Relaxed structures: Fm-3m NbC(100) on Pm-3m ErMg(100)

13 cells of NbC(100) on 9 of ErMg(100), with [05-1] along [010]; the film is strained by −1.4% and −1.4% in the plane and +0.5% along its normal. The learned potential PET-MAD placed the film on the substrate, for up to three pairs of terminations. DFT then relaxed up to 6 Å on each side of the interface, with the rest of the substrate held and the rest of the film rigid, and the same atoms of each slab alone.

The interface (78 C, 36 Er, 36 Mg and 78 Nb atoms), relaxed in r2SCAN+rVV10:
228
Lattice="11.2456 0 0 0 11.2456 0 0 0 40.96" pbc="T T F"
Mg 1.874 1.875 6.739
Mg 5.623 1.875 6.739
Mg 9.371 1.875 6.739
Mg 1.874 5.623 6.739
Mg 5.623 5.623 6.739
Mg 9.371 5.623 6.739
Mg 1.874 9.372 6.739
Mg 5.623 9.372 6.739
Mg 9.371 9.372 6.739
Er 3.747 0 8.724
Er 7.495 0 8.724
Er 11.244 0 8.724
Er 3.747 3.749 8.724
Er 7.495 3.749 8.724
Er 11.244 3.749 8.724
Er 3.747 7.497 8.724
Er 7.495 7.497 8.724
Er 11.244 7.497 8.724
Mg 1.876 1.874 10.665
Mg 5.624 1.874 10.665
Mg 9.373 1.874 10.665
Mg 1.876 5.622 10.665
Mg 5.624 5.622 10.665
Mg 9.373 5.622 10.665
Mg 1.876 9.371 10.665
Mg 5.624 9.371 10.665
Mg 9.373 9.371 10.665
Er 0 0 12.569
Er 3.748 0 12.569
Er 7.497 0 12.569
Er 0 3.748 12.569
Er 3.748 3.748 12.569
Er 7.497 3.748 12.569
Er 0 7.497 12.569
Er 3.748 7.497 12.569
Er 7.497 7.497 12.569
Mg 1.874 1.874 14.443
Mg 5.623 1.874 14.443
Mg 9.371 1.874 14.443
Mg 1.874 5.623 14.443
Mg 5.623 5.623 14.443
Mg 9.371 5.623 14.443
Mg 1.874 9.371 14.443
Mg 5.623 9.371 14.443
Mg 9.371 9.371 14.443
Er 3.752 0.102 16.223
Er 0.102 3.745 16.223
Er 7.396 3.752 16.223
Er 3.746 7.396 16.224
Er 11.225 0.025 16.265
Er 0.026 7.518 16.265
Er 7.518 7.471 16.265
Er 7.471 11.225 16.265
Er 3.749 3.749 16.36
Mg 9.351 2.002 17.907
Mg 9.391 5.495 17.908
Mg 2.002 9.393 17.908
Mg 5.495 9.352 17.908
Mg 9.37 9.371 18.129
Mg 1.911 1.734 18.268
Mg 5.763 1.912 18.268
Mg 1.732 5.585 18.268
Mg 5.585 5.764 18.268
Er 3.747 3.749 20.238
Er 8.341 0.431 20.269
Er 10.996 3.217 20.253
Er 7.743 4.281 20.253
Er 10.399 7.067 20.269
Er 3.215 7.746 20.253
Er 7.064 8.344 20.269
Er 0.428 10.401 20.268
Er 4.277 10.998 20.253
C 2.015 1.143 22.502
C 6.353 2.02 22.502
C 1.138 5.481 22.502
C 5.476 6.358 22.502
C 8.918 0.293 22.596
C 10.682 2.896 22.613
C 3.745 3.75 22.595
C 8.055 4.605 22.613
C 9.818 7.207 22.596
C 2.891 8.06 22.613
C 7.202 8.923 22.596
C 0.289 9.823 22.596
C 4.6 10.687 22.613
Nb 11.094 0.761 22.815
Nb 4.185 1.606 22.839
Nb 8.49 2.452 22.817
Nb 1.601 3.311 22.839
Nb 5.89 4.19 22.839
Nb 10.247 5.048 22.817
Nb 3.306 5.895 22.839
Nb 7.643 6.739 22.815
Nb 0.757 7.648 22.815
Nb 5.043 8.495 22.817
Nb 9.369 9.373 22.755
Nb 2.448 10.252 22.817
Nb 6.734 11.099 22.815
Nb 8.927 0.289 24.929
C 11.091 0.73 24.921
C 4.179 1.588 24.921
C 8.505 2.448 24.929
Nb 10.661 2.902 24.95
C 1.583 3.317 24.921
C 5.908 4.184 24.921
Nb 8.075 4.599 24.95
C 10.232 5.053 24.929
C 3.312 5.913 24.921
C 7.646 6.771 24.921
Nb 9.809 7.211 24.929
C 0.725 7.651 24.921
Nb 2.897 8.08 24.95
C 5.048 8.51 24.929
Nb 7.206 8.933 24.929
C 9.368 9.373 24.886
Nb 0.285 9.815 24.929
C 2.443 10.237 24.929
Nb 4.594 10.666 24.95
C 6.766 11.096 24.92
Nb 2.015 1.145 24.982
Nb 6.35 2.02 24.982
Nb 3.746 3.75 24.963
Nb 1.14 5.481 24.982
Nb 5.476 6.355 24.982
Nb 4.176 1.592 27.15
Nb 1.587 3.319 27.149
Nb 5.903 4.182 27.149
Nb 3.314 5.908 27.15
Nb 9.368 9.373 27.147
C 8.936 0.288 27.193
Nb 11.092 0.719 27.157
C 2.013 1.155 27.198
C 6.34 2.018 27.198
Nb 8.501 2.45 27.153
C 10.665 2.884 27.199
C 3.745 3.75 27.203
C 8.071 4.617 27.199
Nb 10.234 5.051 27.152
C 1.15 5.483 27.198
C 5.478 6.346 27.198
Nb 7.643 6.781 27.157
C 9.8 7.213 27.193
Nb 0.713 7.649 27.157
C 2.878 8.076 27.199
Nb 5.045 8.507 27.152
C 7.207 8.941 27.194
C 0.283 9.805 27.193
Nb 2.445 10.24 27.153
C 4.612 10.67 27.199
Nb 6.776 11.098 27.157
Nb 8.936 0.29 29.42
C 11.098 0.723 29.42
Nb 2.016 1.155 29.42
C 4.178 1.588 29.42
Nb 6.341 2.02 29.42
C 8.503 2.453 29.42
Nb 10.666 2.885 29.42
C 1.583 3.318 29.42
Nb 3.746 3.75 29.42
C 5.908 4.183 29.42
Nb 8.071 4.615 29.42
C 10.233 5.048 29.42
Nb 1.151 5.48 29.42
C 3.313 5.913 29.42
Nb 5.476 6.345 29.42
C 7.638 6.778 29.42
Nb 9.801 7.21 29.42
C 0.718 7.643 29.42
Nb 2.881 8.075 29.42
C 5.043 8.508 29.42
Nb 7.206 8.941 29.42
C 9.368 9.373 29.42
Nb 0.285 9.806 29.42
C 2.448 10.238 29.42
Nb 4.611 10.671 29.42
C 6.773 11.103 29.42
Nb 11.096 0.723 31.621
Nb 4.176 1.587 31.621
Nb 8.501 2.453 31.621
Nb 1.581 3.318 31.621
Nb 5.906 4.183 31.621
Nb 10.231 5.048 31.621
Nb 3.311 5.913 31.621
Nb 7.636 6.778 31.621
Nb 0.716 7.643 31.621
Nb 5.041 8.508 31.621
Nb 9.366 9.373 31.621
Nb 2.446 10.238 31.621
Nb 6.771 11.103 31.621
C 8.934 0.289 31.676
C 2.014 1.154 31.676
C 6.339 2.019 31.676
C 10.664 2.885 31.676
C 3.744 3.75 31.676
C 8.069 4.615 31.676
C 1.149 5.48 31.676
C 5.474 6.345 31.676
C 9.799 7.21 31.676
C 2.879 8.075 31.676
C 7.204 8.94 31.676
C 0.283 9.805 31.676
C 4.609 10.67 31.676
Nb 8.935 0.291 33.756
Nb 2.014 1.156 33.756
Nb 6.34 2.021 33.756
Nb 10.665 2.886 33.756
Nb 3.744 3.751 33.756
Nb 8.07 4.616 33.756
Nb 1.149 5.481 33.756
Nb 5.475 6.346 33.756
Nb 9.8 7.212 33.756
Nb 2.879 8.076 33.756
Nb 7.205 8.942 33.756
Nb 0.284 9.807 33.756
Nb 4.609 10.672 33.756
C 11.098 0.722 33.984
C 4.178 1.587 33.984
C 8.503 2.452 33.984
C 1.583 3.317 33.984
C 5.908 4.182 33.984
C 10.233 5.047 33.984
C 3.313 5.912 33.984
C 7.638 6.778 33.984
C 0.718 7.643 33.984
C 5.043 8.508 33.984
C 9.368 9.373 33.984
C 2.448 10.238 33.984
C 6.773 11.103 33.984

The strained slab of Fm-3m NbC(100) alone (78 C and 78 Nb atoms), relaxed in r2SCAN+rVV10:
156
Lattice="11.2456 0 0 0 11.2456 0 0 0 25.6" pbc="T T F"
C 8.938 0.291 7.153
C 2.017 1.157 7.153
C 6.342 2.022 7.153
C 10.668 2.886 7.153
C 3.747 3.752 7.153
C 8.072 4.617 7.153
C 1.152 5.482 7.153
C 5.477 6.347 7.153
C 9.803 7.212 7.153
C 2.882 8.077 7.153
C 7.207 8.942 7.153
C 0.287 9.807 7.153
C 4.612 10.672 7.153
Nb 11.1 0.724 7.331
Nb 4.18 1.589 7.331
Nb 8.505 2.454 7.331
Nb 1.584 3.319 7.331
Nb 5.91 4.184 7.331
Nb 10.235 5.049 7.331
Nb 3.315 5.914 7.331
Nb 7.64 6.779 7.331
Nb 0.719 7.645 7.331
Nb 5.045 8.51 7.331
Nb 9.37 9.375 7.331
Nb 2.45 10.24 7.331
Nb 6.775 11.105 7.331
C 11.1 0.724 9.414
C 4.18 1.589 9.414
C 8.505 2.454 9.414
C 1.585 3.319 9.414
C 5.91 4.184 9.414
C 10.235 5.049 9.414
C 3.315 5.914 9.414
C 7.64 6.779 9.414
C 0.72 7.644 9.414
C 5.045 8.509 9.414
C 9.37 9.374 9.414
C 2.45 10.239 9.414
C 6.775 11.104 9.414
Nb 8.938 0.292 9.48
Nb 2.017 1.157 9.48
Nb 6.343 2.022 9.48
Nb 10.668 2.887 9.48
Nb 3.747 3.752 9.48
Nb 8.073 4.617 9.48
Nb 1.152 5.482 9.48
Nb 5.478 6.347 9.48
Nb 9.803 7.212 9.48
Nb 2.882 8.077 9.48
Nb 7.207 8.942 9.48
Nb 0.287 9.807 9.48
Nb 4.612 10.672 9.48
C 8.938 0.291 11.715
Nb 11.1 0.724 11.661
C 2.017 1.156 11.715
Nb 4.18 1.589 11.66
C 6.343 2.021 11.715
Nb 8.505 2.454 11.661
C 10.668 2.886 11.715
Nb 1.585 3.319 11.66
C 3.748 3.751 11.715
Nb 5.91 4.184 11.66
C 8.073 4.616 11.715
Nb 10.235 5.05 11.661
C 1.152 5.481 11.715
Nb 3.315 5.914 11.66
C 5.478 6.346 11.715
Nb 7.64 6.779 11.661
C 9.803 7.211 11.715
Nb 0.72 7.644 11.661
C 2.882 8.076 11.715
Nb 5.045 8.509 11.661
C 7.208 8.941 11.715
Nb 9.37 9.375 11.661
C 0.287 9.806 11.715
Nb 2.45 10.239 11.661
C 4.613 10.672 11.715
Nb 6.775 11.104 11.661
Nb 8.938 0.291 13.937
C 11.1 0.724 13.937
Nb 2.018 1.156 13.937
C 4.18 1.589 13.937
Nb 6.343 2.021 13.937
C 8.505 2.454 13.937
Nb 10.668 2.886 13.937
C 1.585 3.319 13.937
Nb 3.748 3.751 13.937
C 5.91 4.184 13.937
Nb 8.073 4.616 13.937
C 10.235 5.049 13.937
Nb 1.153 5.481 13.937
C 3.315 5.914 13.937
Nb 5.478 6.346 13.937
C 7.64 6.779 13.937
Nb 9.803 7.212 13.937
C 0.72 7.644 13.937
Nb 2.882 8.077 13.937
C 5.045 8.509 13.937
Nb 7.208 8.942 13.937
C 9.37 9.374 13.937
Nb 0.287 9.807 13.937
C 2.45 10.239 13.937
Nb 4.613 10.672 13.937
C 6.775 11.104 13.937
Nb 11.098 0.724 16.139
Nb 4.178 1.589 16.139
Nb 8.503 2.454 16.139
Nb 1.583 3.319 16.139
Nb 5.908 4.184 16.139
Nb 10.233 5.049 16.139
Nb 3.313 5.914 16.139
Nb 7.638 6.779 16.139
Nb 0.718 7.644 16.139
Nb 5.043 8.509 16.139
Nb 9.368 9.374 16.139
Nb 2.448 10.239 16.139
Nb 6.773 11.104 16.139
C 8.936 0.291 16.194
C 2.015 1.156 16.194
C 6.341 2.021 16.194
C 10.666 2.886 16.194
C 3.746 3.751 16.194
C 8.071 4.616 16.194
C 1.151 5.481 16.194
C 5.476 6.346 16.194
C 9.801 7.211 16.194
C 2.881 8.076 16.194
C 7.206 8.941 16.194
C 0.285 9.806 16.194
C 4.611 10.671 16.194
Nb 8.937 0.292 18.273
Nb 2.016 1.157 18.273
Nb 6.342 2.022 18.273
Nb 10.667 2.888 18.273
Nb 3.746 3.752 18.273
Nb 8.072 4.618 18.273
Nb 1.151 5.483 18.273
Nb 5.476 6.348 18.273
Nb 9.802 7.213 18.273
Nb 2.881 8.078 18.273
Nb 7.207 8.943 18.273
Nb 0.286 9.808 18.273
Nb 4.611 10.673 18.273
C 11.1 0.723 18.501
C 4.18 1.588 18.501
C 8.505 2.453 18.501
C 1.585 3.318 18.501
C 5.91 4.184 18.501
C 10.235 5.049 18.501
C 3.315 5.914 18.501
C 7.64 6.779 18.501
C 0.72 7.644 18.501
C 5.045 8.509 18.501
C 9.37 9.374 18.501
C 2.45 10.239 18.501
C 6.775 11.104 18.501

The interface (78 C, 36 Er, 36 Mg and 78 Nb atoms), relaxed in r2SCAN+rVV10:
228
Lattice="11.2456 0 0 0 11.2456 0 0 0 40.32" pbc="T T F"
Er 3.745 0.002 6.726
Er 7.494 0.002 6.726
Er 11.242 0.002 6.726
Er 3.745 3.751 6.726
Er 7.494 3.751 6.726
Er 11.242 3.751 6.726
Er 3.745 7.499 6.726
Er 7.494 7.499 6.726
Er 11.242 7.499 6.726
Mg 1.873 1.878 8.595
Mg 5.622 1.878 8.595
Mg 9.37 1.878 8.595
Mg 1.873 5.626 8.595
Mg 5.622 5.626 8.595
Mg 9.37 5.626 8.595
Mg 1.873 9.375 8.595
Mg 5.622 9.375 8.595
Mg 9.37 9.375 8.595
Er 3.743 0.002 10.522
Er 7.491 0.002 10.522
Er 11.24 0.002 10.522
Er 3.743 3.75 10.522
Er 7.491 3.75 10.522
Er 11.24 3.75 10.522
Er 3.743 7.499 10.522
Er 7.491 7.499 10.522
Er 11.24 7.499 10.522
Mg 1.874 1.874 12.454
Mg 5.623 1.874 12.454
Mg 9.371 1.874 12.454
Mg 1.874 5.623 12.454
Mg 5.623 5.623 12.454
Mg 9.371 5.623 12.454
Mg 1.874 9.371 12.454
Mg 5.623 9.371 12.454
Mg 9.371 9.371 12.454
Er 0 0 14.328
Er 3.748 0 14.328
Er 7.497 0 14.328
Er 0 3.748 14.328
Er 3.748 3.748 14.328
Er 7.497 3.748 14.328
Er 0 7.497 14.328
Er 3.748 7.497 14.328
Er 7.497 7.497 14.328
Mg 5.544 5.496 16.189
Mg 9.504 5.535 16.203
Mg 5.481 9.438 16.204
Mg 9.447 9.518 16.215
Mg 1.843 1.857 16.64
Mg 9.959 1.732 16.66
Mg 4.95 2.049 16.728
Mg 1.708 4.973 16.709
Mg 2.027 9.983 16.681
Er 7.359 0.185 17.599
Er 7.579 3.586 17.609
Er 3.567 7.374 17.603
Er 0.166 7.596 17.604
Er 7.5 7.494 17.694
Er 10.567 3.744 19.464
Er 3.75 4.411 19.474
Er 11.237 10.575 19.464
Er 4.403 11.23 19.474
Mg 1.869 1.872 19.94
Mg 8.817 1.211 20.018
Mg 6.157 2.518 20.024
Mg 7.757 5.35 20.043
Mg 1.211 6.154 20.022
Mg 5.347 7.23 20.037
Mg 9.639 7.758 20.041
Mg 2.519 8.814 20.021
Mg 7.229 9.642 20.035
C 4.452 0.128 21.99
C 10.525 3.606 21.987
C 3.605 4.454 21.991
C 0.127 10.527 21.987
C 8.771 1.007 22.206
Nb 10.944 1.454 22.246
C 1.866 1.867 22.178
Nb 4.033 2.28 22.249
C 6.206 2.728 22.208
Nb 1.453 4.034 22.248
C 7.912 5.33 22.213
C 1.006 6.207 22.207
C 5.33 7.068 22.211
C 9.65 7.913 22.213
C 2.727 8.773 22.207
C 7.067 9.651 22.21
Nb 2.279 10.946 22.247
Nb 6.631 0.553 22.306
Nb 8.347 3.181 22.306
Nb 5.751 4.884 22.317
Nb 10.096 5.751 22.317
Nb 3.181 6.632 22.306
Nb 7.49 7.491 22.321
Nb 0.553 8.348 22.306
Nb 4.883 9.229 22.317
Nb 9.229 10.097 22.317
Nb 4.445 0.143 24.43
C 6.619 0.569 24.425
Nb 8.796 1.01 24.446
C 10.954 1.44 24.403
Nb 1.866 1.867 24.409
C 4.024 2.295 24.404
Nb 6.182 2.725 24.446
C 8.359 3.166 24.424
Nb 10.532 3.591 24.43
C 1.439 4.025 24.404
Nb 3.59 4.447 24.429
C 5.753 4.891 24.423
C 10.089 5.754 24.422
Nb 1.009 6.183 24.446
C 3.165 6.62 24.425
C 0.568 8.361 24.425
Nb 2.724 8.798 24.446
C 4.889 9.227 24.422
C 9.226 10.09 24.422
Nb 0.142 10.534 24.43
C 2.294 10.955 24.404
Nb 7.924 5.333 24.46
Nb 5.332 7.055 24.46
C 7.489 7.49 24.453
Nb 9.646 7.925 24.46
Nb 7.054 9.647 24.46
Nb 10.945 1.436 26.649
Nb 4.033 2.299 26.649
Nb 1.435 4.034 26.649
Nb 2.297 10.946 26.649
C 4.46 0.137 26.682
Nb 6.631 0.573 26.654
C 8.787 1.002 26.705
C 1.866 1.868 26.694
C 6.191 2.733 26.705
Nb 8.346 3.162 26.654
C 10.518 3.598 26.682
C 3.596 4.461 26.682
Nb 5.76 4.893 26.656
C 7.922 5.327 26.71
Nb 10.085 5.761 26.656
C 1.001 6.192 26.705
Nb 3.16 6.633 26.654
C 5.326 7.058 26.71
Nb 7.488 7.49 26.663
C 9.652 7.923 26.71
Nb 0.571 8.347 26.654
C 2.732 8.788 26.705
Nb 4.892 9.219 26.655
C 7.057 9.653 26.71
Nb 9.217 10.087 26.655
C 0.136 10.52 26.682
Nb 4.461 0.137 28.92
C 6.624 0.57 28.92
Nb 8.787 1.002 28.92
C 10.949 1.435 28.92
Nb 1.866 1.867 28.92
C 4.029 2.3 28.92
Nb 6.191 2.732 28.92
C 8.354 3.165 28.92
Nb 10.517 3.597 28.92
C 1.434 4.03 28.92
Nb 3.596 4.463 28.92
C 5.759 4.895 28.92
Nb 7.922 5.328 28.92
C 10.084 5.76 28.92
Nb 1.001 6.193 28.92
C 3.164 6.625 28.92
Nb 5.326 7.058 28.92
C 7.489 7.49 28.92
Nb 9.652 7.923 28.92
C 0.569 8.355 28.92
Nb 2.731 8.788 28.92
C 4.894 9.22 28.92
Nb 7.056 9.653 28.92
C 9.219 10.085 28.92
Nb 0.136 10.518 28.92
C 2.299 10.95 28.92
Nb 6.622 0.57 31.121
Nb 10.947 1.435 31.121
Nb 4.027 2.3 31.121
Nb 8.352 3.165 31.121
Nb 1.431 4.03 31.121
Nb 5.757 4.895 31.121
Nb 10.082 5.76 31.121
Nb 3.162 6.625 31.121
Nb 7.487 7.49 31.121
Nb 0.567 8.355 31.121
Nb 4.892 9.22 31.121
Nb 9.217 10.085 31.121
Nb 2.296 10.95 31.121
C 4.459 0.137 31.176
C 8.785 1.002 31.176
C 1.864 1.867 31.176
C 6.189 2.732 31.176
C 10.515 3.597 31.176
C 3.594 4.462 31.176
C 7.92 5.327 31.176
C 0.999 6.192 31.176
C 5.324 7.057 31.176
C 9.65 7.922 31.176
C 2.729 8.787 31.176
C 7.054 9.652 31.176
C 0.134 10.517 31.176
Nb 4.46 0.139 33.256
Nb 8.785 1.004 33.256
Nb 1.865 1.869 33.256
Nb 6.19 2.734 33.256
Nb 10.515 3.599 33.256
Nb 3.595 4.464 33.256
Nb 7.92 5.329 33.256
Nb 1 6.194 33.256
Nb 5.325 7.059 33.256
Nb 9.65 7.924 33.256
Nb 2.73 8.789 33.256
Nb 7.055 9.654 33.256
Nb 0.135 10.519 33.256
C 6.624 0.57 33.484
C 10.949 1.435 33.484
C 4.029 2.3 33.484
C 8.354 3.165 33.484
C 1.433 4.03 33.484
C 5.759 4.895 33.484
C 10.084 5.76 33.484
C 3.164 6.625 33.484
C 7.489 7.49 33.484
C 0.568 8.355 33.484
C 4.894 9.22 33.484
C 9.219 10.085 33.484
C 2.299 10.95 33.484
